Relaxed structures from a DFT study of gaseous Sn(NEtMe); name: (ethylmethylamido)tin

They can include metastable forms and fragments. An ion may have rearranged or come apart. Learned potentials proposed many of the starting structures.

The neutral form of Sn(NEtMe) (3 C, 8 H, 1 N and 1 Sn atoms, doublet), relaxed in ωB97X-D3(BJ):
13
pbc="F F F"
Sn -2.266 1.297 -1.262
C 1.07 0.705 0.965
C -0.363 0.182 0.854
N -0.855 0.072 -0.514
C -0.231 -0.989 -1.286
H 1.151 1.7 0.499
H 1.791 0.037 0.47
H 1.369 0.792 2.022
H -1.036 0.858 1.406
H -0.434 -0.807 1.35
H 0.851 -0.823 -1.438
H -0.35 -1.97 -0.785
H -0.698 -1.057 -2.28

The cation of Sn(NEtMe) (3 C, 8 H, 1 N and 1 Sn atoms, charge +1, singlet), relaxed in ωB97X-D3(BJ):
13
pbc="F F F"
Sn 1.225 -1.73 0.9
C -1.477 -0.788 0.722
C -0.695 0.259 -0.058
N 0.722 -0.092 -0.052
C 1.624 0.813 -0.758
H -1.391 -1.793 0.258
H -1.158 -0.83 1.784
H -2.555 -0.571 0.75
H -1.058 0.317 -1.099
H -0.832 1.258 0.391
H 1.58 1.823 -0.321
H 1.351 0.878 -1.824
H 2.664 0.455 -0.692

The anion of Sn(NEtMe) (3 C, 8 H, 1 N and 1 Sn atoms, charge -1, triplet), relaxed in ωB97X-D3(BJ):
13
pbc="F F F"
Sn 0.09 1.406 -2.198
C 1.57 0.574 0.838
C 0.137 0.09 0.643
N -0.185 -0.155 -0.742
C -1.445 -0.844 -0.854
H 1.734 1.524 0.303
H 2.281 -0.163 0.43
H 1.794 0.733 1.909
H -0.561 0.828 1.117
H 0.002 -0.852 1.226
H -1.42 -1.833 -0.339
H -2.307 -0.281 -0.417
H -1.689 -1.028 -1.914
